Relaxed point defects in Cd2TeSe (P-4m2)

Each is one defect in a periodic cell, named by the atoms that it adds and removes. Nearby atoms may have rearranged, and its site needn't be the most stable one. Unless it was free, the lattice is the bulk crystal's, which may come from another functional.

P in place of one Se atom (Cd48PSe23Te24, charge -1), relaxed in r2SCAN+rVV10:
96
Lattice="8.9399 0 -12.5682 4.4699 13.4098 -6.2841 8.9399 4.4699 12.5682" pbc="T T T"
Se 11.193 11.176 -15.707
Cd 11.219 13.429 -14.253
Cd 15.646 13.545 -14.339
Cd 11.18 8.936 -14.25
Te 8.945 8.917 -12.559
Te 13.412 8.92 -12.558
Te 8.962 13.398 -12.577
Te 13.443 13.388 -12.566
Cd 8.972 6.655 -10.888
Cd 13.383 6.663 -10.885
Cd 8.943 11.164 -10.887
Cd 13.407 11.169 -10.891
Cd 17.882 15.636 -10.921
Cd 9.116 2.222 -10.79
Se 6.739 2.228 -9.457
P 11.188 2.214 -9.421
Se 6.721 6.69 -9.428
Se 11.176 6.663 -9.394
Se 6.707 11.17 -9.428
Se 11.176 11.156 -9.425
Se 15.646 11.162 -9.422
Se 15.647 15.641 -9.44
Cd 11.181 4.292 -8.058
Cd 6.751 4.436 -7.972
Cd 6.714 8.93 -7.972
Cd 11.169 8.906 -7.982
Cd 15.64 8.924 -7.967
Cd 11.173 13.402 -7.979
Cd 15.649 13.41 -7.977
Cd 6.708 13.4 -7.941
Te 4.497 4.464 -6.289
Te 8.975 4.484 -6.286
Te 13.384 4.476 -6.283
Te 4.48 8.943 -6.278
Te 13.403 8.939 -6.283
Te 8.945 8.951 -6.28
Te 8.959 13.438 -6.294
Te 13.415 13.413 -6.29
Te 17.887 13.405 -6.286
Cd 4.477 2.226 -4.602
Cd 8.943 2.237 -4.639
Cd 4.476 6.701 -4.604
Cd 8.939 6.705 -4.61
Cd 13.406 6.694 -4.605
Cd 4.502 11.203 -4.602
Cd 8.916 11.21 -4.61
Cd 13.399 11.178 -4.602
Cd 17.884 11.17 -4.595
Cd 13.396 15.644 -4.59
Cd 17.895 15.643 -4.593
Se 6.718 2.23 -3.152
Se 2.244 2.227 -3.137
Se 2.24 6.697 -3.141
Se 6.709 6.706 -3.143
Se 11.172 6.714 -3.137
Se 15.643 6.702 -3.146
Se 6.71 11.185 -3.113
Se 11.163 11.19 -3.145
Se 15.64 11.174 -3.145
Se 15.649 15.638 -3.144
Cd 2.239 4.463 -1.657
Cd 6.701 4.464 -1.691
Cd 11.179 4.465 -1.693
Cd 15.66 4.46 -1.688
Cd 6.7 8.946 -1.688
Cd 15.659 8.935 -1.68
Cd 11.168 8.955 -1.685
Cd 11.139 13.441 -1.684
Cd 15.65 13.406 -1.673
Te 4.489 4.434 -0.006
Te 8.945 4.464 -0.006
Te 13.413 4.466 -0.004
Te 17.871 4.49 -0.003
Te 8.935 8.929 0.01
Te 13.407 8.938 -0.003
Te 17.875 8.898 -0.001
Te 8.913 13.387 0.003
Te 13.4 13.407 -0.009
Cd 8.936 6.693 1.693
Cd 13.435 6.701 1.692
Cd 8.947 11.176 1.688
Cd 13.424 11.176 1.685
Cd 13.412 15.641 1.683
Cd 4.314 2.232 1.763
Se 6.682 2.235 3.109
Se 6.693 6.688 3.144
Se 11.182 6.696 3.141
Se 11.17 15.636 3.132
Se 11.187 11.165 3.15
Cd 6.672 4.439 4.605
Cd 11.185 4.462 4.609
Cd 11.197 8.929 4.609
Cd 11.191 13.41 4.601
Te 8.935 4.465 6.276
Te 8.945 8.933 6.283
Cd 8.948 6.693 7.973

P in place of one Se atom (Cd48PSe23Te24, atomic moments summing to 0.6 μB), relaxed in r2SCAN+rVV10:
96
Lattice="8.9399 0 -12.5682 4.4699 13.4098 -6.2841 8.9399 4.4699 12.5682" pbc="T T T"
Se 11.183 11.172 -15.715
Cd 15.674 13.464 -14.423
Cd 11.179 8.939 -14.262
Cd 11.196 13.417 -14.26
Te 8.927 0.029 -12.552
Te 8.95 8.924 -12.565
Te 13.411 8.924 -12.568
Te 8.96 13.401 -12.575
Te 13.467 13.414 -12.625
Te 8.946 4.419 -12.535
Cd 8.958 6.678 -10.888
Cd 13.398 6.683 -10.881
Cd 8.94 11.166 -10.889
Cd 13.425 11.182 -10.914
Cd 17.88 15.645 -10.918
Cd 9.002 2.21 -10.748
P 11.152 2.256 -9.425
Se 6.711 6.697 -9.432
Se 11.176 6.74 -9.406
Se 6.709 11.177 -9.423
Se 11.188 11.204 -9.441
Se 15.643 11.183 -9.432
Cd 11.186 4.4 -8.108
Cd 6.723 4.458 -7.967
Cd 6.712 8.929 -7.977
Cd 15.643 8.939 -7.975
Cd 11.186 8.975 -7.961
Cd 11.183 13.42 -7.957
Cd 15.647 13.42 -7.975
Cd 6.701 13.404 -7.944
Te 4.482 4.467 -6.285
Te 8.977 4.47 -6.314
Te 13.374 4.478 -6.307
Te 4.479 8.932 -6.28
Te 8.943 8.938 -6.282
Te 13.418 8.949 -6.276
Te 8.945 13.448 -6.261
Te 13.42 13.405 -6.277
Te 17.879 13.402 -6.285
Cd 4.459 2.227 -4.603
Cd 8.941 2.229 -4.639
Cd 4.467 6.698 -4.595
Cd 8.941 6.689 -4.612
Cd 13.406 6.7 -4.608
Cd 4.483 11.184 -4.616
Cd 8.942 11.186 -4.617
Cd 13.41 11.174 -4.585
Cd 17.876 11.167 -4.599
Cd 13.43 15.643 -4.6
Cd 17.887 15.64 -4.603
Se 6.71 2.232 -3.154
Se 11.171 2.234 -3.158
Se 2.234 2.231 -3.136
Se 2.232 6.688 -3.132
Se 6.703 6.671 -3.132
Se 11.17 6.706 -3.142
Se 15.642 6.701 -3.146
Se 6.711 11.138 -3.143
Se 11.17 11.181 -3.139
Se 15.65 11.162 -3.131
Se 11.199 15.643 -3.136
Se 15.658 15.636 -3.135
Cd 6.697 4.442 -1.657
Cd 2.24 4.461 -1.656
Cd 11.172 4.462 -1.698
Cd 15.645 4.463 -1.687
Cd 6.718 8.907 -1.674
Cd 11.17 8.946 -1.69
Cd 15.663 8.925 -1.666
Cd 11.168 13.414 -1.666
Cd 15.653 13.4 -1.676
Te 8.946 4.472 0.007
Te 13.402 4.463 -0.007
Te 8.946 8.937 0.012
Te 13.405 8.947 -0.008
Te 8.901 13.408 -0.033
Te 13.412 13.408 0.002
Te 4.462 4.414 0.053
Cd 8.932 6.703 1.699
Cd 13.387 6.707 1.665
Cd 8.943 11.186 1.679
Cd 13.414 11.174 1.686
Cd 13.413 15.648 1.683
Cd 4.406 2.2 1.848
Se 6.696 6.701 3.148
Se 11.168 6.705 3.147
Se 15.612 6.705 3.129
Se 11.174 11.182 3.141
Se 11.167 15.641 3.13
Cd 6.695 4.46 4.619
Cd 11.19 4.465 4.602
Cd 11.186 8.944 4.602
Cd 11.183 13.416 4.607
Te 8.948 4.473 6.281
Te 8.941 8.94 6.274
Cd 8.942 6.708 7.968

Cu in place of one Cd atom (Cd47CuSe24Te24, charge -1), relaxed in r2SCAN+rVV10:
96
Lattice="8.9399 0 -12.5682 4.4699 13.4098 -6.2841 8.9399 4.4699 12.5682" pbc="T T T"
Se 11.181 11.184 -15.712
Cd 11.172 8.951 -14.261
Cd 11.202 13.483 -14.316
Cd 15.621 13.48 -14.329
Te 8.943 8.923 -12.555
Te 13.416 8.939 -12.571
Te 8.972 13.413 -12.581
Te 13.413 13.409 -12.571
Te 8.944 0.191 -12.43
Te 8.943 4.275 -12.432
Cu 8.932 2.234 -10.852
Cd 8.942 6.616 -10.943
Cd 13.408 6.697 -10.892
Cd 8.931 11.181 -10.889
Cd 13.407 11.186 -10.898
Cd 17.891 15.656 -10.887
Se 11 2.235 -9.556
Se 6.873 2.236 -9.542
Se 6.716 6.694 -9.43
Se 11.171 6.696 -9.435
Se 6.702 11.185 -9.411
Se 11.175 11.169 -9.427
Se 15.645 11.177 -9.429
Cd 6.73 4.398 -8.027
Cd 11.152 4.396 -8.041
Cd 6.704 8.925 -7.978
Cd 11.181 8.921 -7.977
Cd 15.65 8.94 -7.969
Cd 11.165 13.405 -7.964
Cd 15.645 13.413 -7.965
Cd 6.618 13.407 -7.898
Te 4.5 4.466 -6.293
Te 8.945 4.471 -6.286
Te 13.383 4.471 -6.306
Te 8.946 8.929 -6.286
Te 13.416 8.929 -6.281
Te 4.475 8.953 -6.272
Te 8.94 13.407 -6.29
Te 13.409 13.402 -6.279
Te 17.883 13.413 -6.282
Cd 4.462 11.261 -4.661
Cd 4.449 2.233 -4.592
Cd 8.938 2.237 -4.604
Cd 4.464 6.699 -4.602
Cd 8.948 6.688 -4.605
Cd 13.435 6.686 -4.59
Cd 8.935 11.17 -4.603
Cd 13.424 11.162 -4.59
Cd 17.887 11.174 -4.594
Cd 13.387 15.647 -4.596
Cd 17.884 15.662 -4.598
Se 6.695 11.18 -3.152
Se 2.233 2.232 -3.118
Se 6.702 2.235 -3.139
Se 11.178 2.24 -3.138
Se 2.234 6.691 -3.125
Se 6.709 6.703 -3.145
Se 11.184 6.7 -3.142
Se 15.652 6.703 -3.122
Se 11.178 11.169 -3.141
Se 15.657 11.162 -3.123
Se 15.633 15.649 -3.144
Cd 6.696 4.471 -1.674
Cd 11.2 4.472 -1.666
Cd 11.203 8.932 -1.673
Cd 6.709 8.953 -1.699
Cd 11.162 13.415 -1.688
Cd 15.654 13.412 -1.678
Cd 2.147 4.466 -1.614
Cd 15.745 4.474 -1.614
Cd 15.744 8.938 -1.62
Te 4.468 4.463 -0.006
Te 8.945 4.472 -0.001
Te 13.426 4.481 0
Te 8.947 8.941 -0.008
Te 13.428 8.933 -0.005
Te 8.91 13.421 -0.021
Te 13.403 13.411 -0.004
Cd 4.369 2.232 1.708
Cd 8.964 6.71 1.686
Cd 13.505 6.709 1.725
Cd 8.939 11.188 1.666
Cd 13.422 11.165 1.68
Cd 13.413 15.649 1.689
Se 6.665 2.235 3.124
Se 6.714 6.705 3.135
Se 11.21 6.708 3.131
Se 11.172 11.177 3.135
Se 11.18 15.665 3.158
Cd 6.694 4.464 4.599
Cd 11.193 4.477 4.608
Cd 11.195 8.939 4.604
Cd 11.188 13.415 4.601
Te 8.94 4.475 6.278
Te 8.948 8.936 6.284
Cd 8.944 6.702 7.99

Cu in place of one Cd atom (Cd47CuSe24Te24, atomic moments summing to 0.7 μB), relaxed in r2SCAN+rVV10:
96
Lattice="8.9399 0 -12.5682 4.4699 13.4098 -6.2841 8.9399 4.4699 12.5682" pbc="T T T"
Se 11.159 6.68 -15.679
Se 11.174 11.195 -15.71
Cd 11.179 8.947 -14.253
Cd 11.212 13.484 -14.305
Cd 15.625 13.473 -14.304
Te 8.939 8.876 -12.553
Te 13.416 8.944 -12.567
Te 8.972 13.405 -12.593
Te 13.414 13.417 -12.568
Te 8.944 0.213 -12.472
Te 8.929 4.246 -12.44
Cd 8.942 6.606 -10.882
Cd 13.419 6.704 -10.881
Cd 8.932 11.166 -10.883
Cd 13.412 11.183 -10.885
Cd 17.889 15.658 -10.881
Cu 8.935 2.219 -10.84
Se 11.011 2.247 -9.547
Se 6.866 2.27 -9.543
Se 6.703 6.695 -9.422
Se 11.179 6.687 -9.425
Se 6.695 11.184 -9.411
Se 11.174 11.168 -9.424
Se 15.647 11.181 -9.424
Cd 6.731 4.422 -7.995
Cd 11.153 4.407 -8.009
Cd 6.708 8.932 -7.966
Cd 11.181 8.925 -7.966
Cd 15.647 8.942 -7.968
Cd 11.175 13.405 -7.958
Cd 15.642 13.414 -7.961
Cd 6.659 13.413 -7.921
Te 4.49 4.479 -6.291
Te 8.946 4.468 -6.275
Te 13.389 4.465 -6.304
Te 8.945 8.928 -6.28
Te 13.416 8.933 -6.279
Te 4.466 8.994 -6.263
Te 8.94 13.405 -6.283
Te 13.413 13.401 -6.267
Te 17.88 13.413 -6.277
Cd 4.464 2.233 -4.599
Cd 8.943 2.238 -4.588
Cd 4.464 6.71 -4.592
Cd 8.948 6.693 -4.595
Cd 13.416 6.688 -4.602
Cd 8.944 11.168 -4.598
Cd 13.422 11.161 -4.585
Cd 17.879 11.173 -4.602
Cd 4.469 11.27 -4.616
Cd 13.385 15.646 -4.591
Cd 17.87 15.657 -4.599
Se 6.702 2.234 -3.133
Se 11.183 2.24 -3.131
Se 6.706 6.707 -3.137
Se 11.182 6.701 -3.136
Se 15.644 6.701 -3.141
Se 6.701 11.192 -3.143
Se 11.18 11.171 -3.134
Se 15.663 11.152 -3.108
Se 15.632 15.644 -3.137
Cd 6.706 4.47 -1.671
Cd 11.189 4.473 -1.666
Cd 6.714 8.95 -1.686
Cd 11.19 8.934 -1.676
Cd 11.161 13.416 -1.685
Cd 15.638 13.41 -1.674
Cd 2.191 4.437 -1.632
Cd 15.696 4.488 -1.635
Cd 15.686 8.916 -1.64
Te 4.469 4.47 0.007
Te 8.946 4.473 0.009
Te 13.417 4.477 0.01
Te 8.949 8.946 0.001
Te 13.416 8.941 0.007
Te 8.915 13.43 -0.016
Te 13.398 13.415 0.002
Cd 4.39 2.229 1.703
Cd 8.962 6.711 1.69
Cd 13.483 6.713 1.713
Cd 8.938 11.192 1.671
Cd 13.41 11.177 1.682
Cd 13.405 15.653 1.686
Se 6.664 2.236 3.132
Se 6.718 6.707 3.142
Se 11.212 6.711 3.138
Se 11.171 11.187 3.141
Se 11.182 15.671 3.166
Cd 6.693 4.465 4.6
Cd 11.18 4.477 4.604
Cd 11.186 8.947 4.602
Cd 11.176 13.422 4.603
Te 8.937 4.472 6.279
Te 8.946 8.941 6.282
Cd 8.936 6.703 7.968
Se 11.17 6.695 9.429

Bi in place of one Se atom (BiCd24Se11Te12, charge +1, atomic moments summing to 1.4 μB), relaxed in r2SCAN+rVV10:
48
Lattice="-4.4699 -8.9399 -6.2841 4.4699 -8.9399 6.2841 -8.9399 4.4699 6.2841" pbc="T T T"
Bi -2.254 -6.71 -3.166
Se -6.893 -6.705 -3.105
Cd -2.242 -13.469 -1.687
Cd -6.723 -8.96 -1.697
Cd -6.744 -4.449 -1.696
Cd -2.236 -9.238 -1.592
Cd -2.234 -4.184 -1.598
Te -0.006 -13.426 -0.009
Te -8.922 -8.946 0.012
Te -4.49 -8.949 -0.007
Te -4.498 -4.477 -0.02
Te -8.944 -4.448 0.034
Cd -0.272 -15.65 1.695
Cd -4.5 -11.198 1.689
Cd -0.058 -11.191 1.659
Cd -8.86 -6.709 1.669
Cd -4.449 -6.71 1.673
Cd -0.029 -6.716 1.654
Cd -8.683 -2.213 1.712
Cd -4.367 -2.218 1.65
Cd 0.019 -2.221 1.659
Se -6.711 -11.177 3.149
Se -2.261 -11.166 3.128
Se -11.137 -6.807 3.065
Se -2.231 -6.704 3.127
Se -2.18 -2.244 3.131
Se -6.664 -6.731 3.152
Se -6.526 -2.238 3.185
Cd -6.711 -13.382 4.634
Cd -6.69 -8.961 4.618
Cd -2.242 -8.933 4.58
Cd 2.207 -8.879 4.583
Cd -6.646 -4.498 4.593
Cd -2.22 -4.476 4.585
Cd -6.668 0.012 4.607
Te -8.904 -4.479 6.25
Te -4.453 -8.942 6.297
Te -0.014 -8.932 6.265
Te 4.433 -8.928 6.271
Te -4.434 -4.472 6.281
Te 0 -4.469 6.271
Te -8.918 -0.002 6.267
Cd -0.13 -6.701 7.946
Cd -4.464 -6.695 7.955
Cd -4.458 -2.244 7.962
Se -6.734 -6.608 9.351
Se -6.72 -2.232 9.364
Se -2.289 -6.684 9.471

Bi in place of one Se atom (BiCd24Se11Te12, charge +3), loosely relaxed in r2SCAN+rVV10:
48
Lattice="-4.4699 -8.9399 -6.2841 4.4699 -8.9399 6.2841 -8.9399 4.4699 6.2841" pbc="T T T"
Se -6.698 -6.682 -3.181
Cd -6.611 -4.414 -1.852
Cd -6.793 -8.904 -1.731
Cd -2.235 -13.981 -1.362
Cd -2.283 -3.805 -1.244
Cd -2.281 -9.589 -0.969
Te -4.49 -13.297 0.008
Te -9.119 -4.293 0.005
Te 0.018 -13.449 0.082
Te -8.93 -8.846 0.065
Te -4.642 -8.849 0.078
Te -4.607 -4.453 0.076
Cd -0.077 -15.887 1.506
Cd -8.73 -6.599 1.636
Cd -0.046 -2.156 1.586
Cd -8.053 -2.101 1.603
Cd -0.161 -11.209 1.734
Cd -4.572 -11.107 1.737
Cd -0.201 -6.686 1.73
Cd -4.298 -2.152 1.685
Cd -4.437 -6.664 1.796
Bi -10.748 -3.327 2.411
Se -11.142 -6.051 2.879
Se -6.773 -11.189 3.162
Se -2.352 -11.076 3.186
Se -6.671 -6.723 3.23
Se -2.136 -2.204 3.175
Se -2.29 -6.692 3.274
Se -6.313 -2.22 3.418
Cd 1.97 -8.927 4.311
Cd -6.892 -13.455 4.502
Cd -6.772 -9 4.594
Cd -2.256 -4.416 4.627
Cd -2.34 -8.904 4.745
Cd -6.638 -4.545 4.684
Cd -6.67 0.114 4.676
Te 4.189 -9.059 5.984
Te -0.024 -8.899 6.27
Te -8.913 -0.026 6.319
Te -4.599 -8.986 6.4
Te -8.844 -4.468 6.396
Te -4.43 -4.473 6.351
Cd 0.007 -6.64 7.92
Cd -4.455 -2.194 7.925
Cd -4.42 -6.702 7.992
Se -6.777 -2.207 9.244
Se -6.775 -6.737 9.279
Se -2.193 -6.729 9.398

Bi in place of one Se atom (BiCd24Se11Te12, charge +2, atomic moments summing to 2 μB), relaxed in r2SCAN+rVV10:
48
Lattice="-4.4699 -8.9399 -6.2841 4.4699 -8.9399 6.2841 -8.9399 4.4699 6.2841" pbc="T T T"
Se -6.827 -6.703 -3.088
Bi -2.234 -6.71 -3.137
Cd -2.25 -13.482 -1.677
Cd -6.715 -8.98 -1.687
Cd -6.734 -4.431 -1.688
Cd -2.219 -9.261 -1.576
Cd -2.249 -4.158 -1.58
Te -8.924 -8.945 -0.002
Te -4.476 -8.941 -0.015
Te -8.964 -4.497 0.021
Te -4.503 -4.481 -0.007
Cd -0.385 -15.642 1.509
Cd -8.573 -2.216 1.525
Cd -4.502 -11.192 1.68
Cd -0.059 -11.151 1.724
Cd -8.87 -6.743 1.696
Cd -4.446 -6.717 1.683
Cd -0.025 -6.72 1.674
Cd 0.001 -2.266 1.7
Cd -4.406 -2.221 1.671
Se -6.719 -11.171 3.129
Se -2.282 -11.152 3.148
Se -11.144 -6.824 3.08
Se -6.662 -6.735 3.146
Se -2.23 -6.712 3.134
Se -2.208 -2.255 3.138
Se -6.592 -2.239 3.205
Cd -6.708 -13.373 4.592
Cd -6.708 -8.969 4.588
Cd -2.241 -8.924 4.598
Cd 2.21 -8.866 4.61
Cd -6.644 -4.517 4.597
Cd -2.217 -4.487 4.587
Cd -6.674 0.032 4.611
Te -8.933 -8.892 6.287
Te -4.49 -8.889 6.293
Te -0.013 -8.936 6.284
Te -8.892 -4.478 6.26
Te -4.432 -4.463 6.274
Te 0.003 -4.47 6.279
Te -8.927 -0.02 6.261
Te -8.937 4.426 6.282
Cd -4.469 -2.24 7.948
Cd -4.451 -6.657 7.974
Cd -0.091 -6.698 7.957
Se -6.718 -6.587 9.374
Se -6.709 -2.235 9.377
Se -2.263 -6.683 9.46

Bi in place of one Se atom (BiCd48Se23Te24, charge -1), relaxed in r2SCAN+rVV10:
96
Lattice="8.9399 0 -12.5682 4.4699 13.4098 -6.2841 8.9399 4.4699 12.5682" pbc="T T T"
Se 11.203 11.177 -15.71
Cd 11.186 8.941 -14.255
Cd 15.641 13.316 -14.195
Cd 11.205 13.416 -14.245
Te 8.95 8.932 -12.569
Te 13.412 8.925 -12.558
Te 8.951 13.403 -12.565
Te 13.39 13.36 -12.511
Cd 8.865 2.223 -10.936
Cd 8.959 6.675 -10.895
Cd 13.391 6.664 -10.895
Cd 13.404 11.139 -10.859
Cd 8.941 11.167 -10.886
Cd 17.872 15.644 -10.912
Bi 11.181 2.226 -9.421
Se 6.723 6.684 -9.426
Se 11.175 6.772 -9.424
Se 6.708 11.162 -9.428
Se 11.167 11.163 -9.432
Se 15.65 11.161 -9.412
Cd 6.735 4.435 -7.971
Cd 6.714 8.923 -7.974
Cd 15.64 8.925 -7.96
Cd 11.17 8.962 -7.963
Cd 6.712 13.402 -7.957
Cd 11.203 13.403 -8.008
Cd 15.655 13.413 -7.977
Cd 11.174 4.554 -7.918
Te 4.487 4.46 -6.281
Te 4.483 8.941 -6.282
Te 8.944 8.955 -6.279
Te 13.402 8.958 -6.275
Te 8.985 13.396 -6.348
Te 13.419 13.431 -6.296
Te 17.893 13.41 -6.288
Te 8.919 4.511 -6.235
Te 13.427 4.517 -6.219
Cd 4.477 2.229 -4.594
Cd 8.949 2.237 -4.634
Cd 4.47 6.702 -4.609
Cd 8.929 6.739 -4.584
Cd 13.415 6.74 -4.567
Cd 4.506 11.196 -4.604
Cd 8.931 11.21 -4.61
Cd 13.394 11.203 -4.607
Cd 17.883 11.179 -4.598
Cd 17.91 15.647 -4.597
Cd 13.453 15.653 -4.593
Se 6.722 2.235 -3.158
Se 11.173 2.235 -3.152
Se 6.696 6.715 -3.155
Se 15.632 11.208 -3.166
Se 11.246 15.654 -3.151
Se 2.243 2.231 -3.138
Se 11.167 6.732 -3.128
Se 15.656 6.723 -3.128
Se 6.718 11.099 -3.132
Se 11.166 11.199 -3.142
Se 15.685 15.648 -3.134
Cd 2.24 4.469 -1.674
Cd 6.732 4.478 -1.728
Cd 11.173 4.472 -1.701
Cd 15.63 4.451 -1.726
Cd 6.7 8.907 -1.669
Cd 11.159 8.97 -1.676
Cd 15.631 8.973 -1.707
Cd 11.151 13.439 -1.675
Cd 15.656 13.417 -1.674
Te 4.514 4.486 -0.069
Te 17.852 8.958 -0.057
Te 8.945 4.468 -0.01
Te 13.406 4.466 -0.013
Te 8.931 8.936 0.022
Te 13.402 8.944 -0.002
Te 13.413 13.405 -0.003
Te 8.962 13.365 0.06
Cd 4.548 2.239 1.621
Cd 8.914 6.692 1.69
Cd 13.359 6.7 1.678
Cd 8.967 11.159 1.728
Cd 13.427 11.176 1.693
Cd 13.414 15.64 1.687
Se 6.683 6.695 3.148
Se 15.569 6.692 3.13
Se 11.164 15.618 3.116
Se 11.138 6.697 3.153
Se 11.208 11.156 3.174
Cd 6.678 4.458 4.616
Cd 11.184 4.466 4.615
Cd 11.191 8.924 4.621
Cd 11.195 13.409 4.602
Te 13.381 17.844 6.219
Te 8.939 4.469 6.287
Te 8.94 8.937 6.29
Cd 8.948 6.701 7.98
Se 11.177 11.176 9.42

Bi in place of one Se atom (BiCd48Se23Te24, atomic moments summing to 0.7 μB), relaxed in r2SCAN+rVV10:
96
Lattice="8.9399 0 -12.5682 4.4699 13.4098 -6.2841 8.9399 4.4699 12.5682" pbc="T T T"
Se 11.172 6.699 -15.692
Se 11.193 11.177 -15.71
Cd 11.179 8.944 -14.254
Cd 11.165 13.393 -14.228
Te 13.418 8.947 -12.574
Te 8.945 8.96 -12.569
Te 13.415 13.385 -12.572
Te 8.93 13.409 -12.545
Cd 8.694 2.253 -10.853
Cd 8.911 6.712 -10.914
Cd 13.423 6.709 -10.903
Cd 8.925 11.18 -10.865
Cd 13.403 11.166 -10.868
Cd 17.872 15.644 -10.913
Se 11.167 6.866 -9.488
Bi 11.159 2.228 -9.422
Se 6.702 6.703 -9.423
Se 6.7 11.192 -9.395
Se 11.164 11.22 -9.424
Se 15.65 11.167 -9.43
Se 15.649 15.638 -9.438
Cd 11.174 4.702 -8.012
Cd 6.703 8.939 -7.969
Cd 15.647 8.938 -7.965
Cd 11.175 13.432 -7.955
Cd 15.653 13.406 -7.979
Cd 6.689 4.486 -7.942
Cd 11.184 9.024 -7.947
Cd 6.702 13.425 -7.929
Te 8.944 4.472 -6.294
Te 13.402 4.485 -6.292
Te 8.945 8.934 -6.292
Te 13.416 8.943 -6.278
Te 8.961 13.432 -6.269
Te 13.421 13.407 -6.291
Te 17.883 13.407 -6.287
Cd 4.468 2.237 -4.585
Cd 8.952 2.228 -4.62
Cd 4.458 6.71 -4.596
Cd 8.944 6.698 -4.609
Cd 13.421 6.702 -4.603
Cd 4.468 11.177 -4.625
Cd 8.969 11.174 -4.621
Cd 13.423 11.181 -4.599
Cd 17.885 11.179 -4.596
Cd 13.511 15.644 -4.627
Cd 17.91 15.645 -4.609
Se 6.72 2.233 -3.156
Se 6.706 6.661 -3.166
Se 11.179 6.705 -3.155
Se 6.715 11.006 -3.195
Se 2.238 2.235 -3.126
Se 15.646 6.704 -3.136
Se 11.187 11.176 -3.145
Se 15.651 11.189 -3.141
Se 11.348 15.647 -3.089
Se 15.7 15.65 -3.13
Cd 2.243 4.464 -1.663
Cd 6.726 4.453 -1.694
Cd 11.184 4.465 -1.707
Cd 15.646 4.458 -1.697
Cd 6.717 8.845 -1.664
Cd 11.172 8.936 -1.695
Cd 15.64 8.948 -1.696
Cd 6.711 13.162 -1.7
Cd 11.192 13.392 -1.66
Cd 15.654 13.415 -1.678
Te 4.496 4.466 0
Te 8.955 4.47 -0.012
Te 13.409 4.464 -0.014
Te 17.852 4.483 0.004
Te 8.949 8.93 0.007
Te 13.405 8.943 -0.007
Te 17.862 8.941 -0.006
Te 8.947 13.384 0.004
Te 13.428 13.409 0.021
Cd 4.702 2.258 1.729
Cd 8.914 6.695 1.683
Cd 13.306 6.701 1.655
Cd 8.951 11.165 1.692
Cd 13.408 11.168 1.69
Cd 13.414 15.648 1.701
Se 6.693 6.702 3.15
Se 11.159 15.637 3.123
Se 11.12 6.701 3.161
Se 15.467 6.706 3.195
Se 11.181 11.168 3.151
Cd 6.717 4.485 4.629
Cd 11.175 4.469 4.615
Cd 11.168 8.94 4.61
Cd 11.173 13.411 4.592
Te 8.948 4.477 6.311
Te 8.935 8.942 6.294
Te 13.394 8.944 6.304
Te 13.403 13.404 6.274
Cd 8.945 6.713 7.985

Sn in place of one Se atom (Cd24Se11SnTe12, charge +2), relaxed in r2SCAN+rVV10:
48
Lattice="-4.4699 -8.9399 -6.2841 4.4699 -8.9399 6.2841 -8.9399 4.4699 6.2841" pbc="T T T"
Cd -4.627 -6.89 -4.507
Se -6.853 -6.691 -3.154
Cd -6.707 -4.406 -1.82
Cd -6.824 -8.933 -1.737
Cd -2.183 -13.976 -1.324
Cd -2.209 -3.833 -1.29
Cd -2.301 -9.635 -0.956
Te -8.922 -4.369 -0.091
Te -4.487 -13.288 -0.02
Te -4.539 -4.498 -0.029
Te 0.07 -13.486 0.13
Te -8.943 -8.893 0.085
Te -4.662 -8.868 0.076
Cd -8.733 -6.584 1.598
Cd -4.378 -2.197 1.593
Cd -0.045 -2.088 1.586
Cd -0.081 -11.178 1.681
Cd -0.179 -6.665 1.722
Cd -4.55 -11.118 1.762
Cd -4.447 -6.646 1.772
Cd -8.566 -2.27 1.87
Sn -11.045 -3.252 2.615
Se -11.121 -5.974 2.852
Se -2.277 -11.084 3.118
Se -2.193 -2.201 3.108
Se -6.743 -11.186 3.2
Se -6.674 -6.727 3.223
Se -2.287 -6.695 3.249
Se -6.414 -2.216 3.272
Cd 2.1 -8.915 4.36
Cd -6.749 -13.456 4.583
Cd -6.61 -4.494 4.615
Cd -2.252 -4.399 4.584
Cd -6.637 0.061 4.623
Cd -6.685 -8.98 4.655
Cd -2.296 -8.943 4.7
Te 4.3 -8.916 6.052
Te 0.019 -8.896 6.228
Te -4.424 -4.47 6.325
Te -8.842 -4.425 6.328
Te -8.856 0.024 6.336
Te -4.496 -9.051 6.399
Cd -4.405 -6.739 7.923
Cd -0.084 -6.648 7.885
Cd -4.422 -2.227 7.962
Se -6.719 -6.704 9.277
Se -6.759 -2.196 9.264
Se -2.236 -6.718 9.416

Sn in place of one Se atom (Cd24Se11SnTe12, charge +4), relaxed in r2SCAN+rVV10:
48
Lattice="-4.4699 -8.9399 -6.2841 4.4699 -8.9399 6.2841 -8.9399 4.4699 6.2841" pbc="T T T"
Se -6.882 -6.715 -3.205
Cd -6.774 -8.942 -1.8
Cd -6.795 -4.477 -1.822
Cd -2.147 -13.481 -1.673
Cd -2.262 -9.885 -1.266
Cd -2.272 -3.515 -1.241
Sn -2.236 -6.701 -0.087
Te -8.964 -4.498 -0.063
Te -4.554 -8.936 -0.009
Te -4.585 -4.482 -0.01
Cd -8.286 -2.16 1.139
Cd -0.638 -15.672 1.236
Cd -4.497 -11.307 1.588
Cd -8.89 -6.737 1.565
Cd -4.471 -2.135 1.629
Cd -0.042 -11.184 1.736
Cd -0.029 -2.226 1.732
Cd -4.832 -6.709 1.835
Cd 0.372 -6.662 1.831
Se -2.229 -6.672 2.786
Se -6.699 -11.212 3.004
Se -11.139 -6.912 2.985
Se -2.293 -11.186 3.051
Se -6.653 -2.201 3.124
Se -2.264 -2.217 3.061
Se -6.915 -6.757 3.288
Cd -2.216 -8.902 4.379
Cd -2.254 -4.453 4.449
Cd -6.681 -13.356 4.494
Cd -6.705 -4.43 4.519
Cd -6.67 0.065 4.481
Cd -6.703 -9.127 4.553
Cd 2.316 -8.905 4.605
Te -0.023 -8.934 6.121
Te -4.424 -8.811 6.098
Te -4.461 -4.52 6.124
Te -0.019 -4.52 6.111
Te -4.488 -0.001 6.188
Te -8.856 -8.884 6.293
Te -8.91 -4.439 6.295
Te -8.888 0.002 6.262
Te -8.84 4.383 6.258
Cd -4.359 -2.278 7.74
Cd -0.141 -6.722 7.836
Cd -4.388 -6.671 7.879
Se -6.666 -6.533 9.256
Se -2.264 -6.664 9.384
Se -6.41 -2.254 9.444
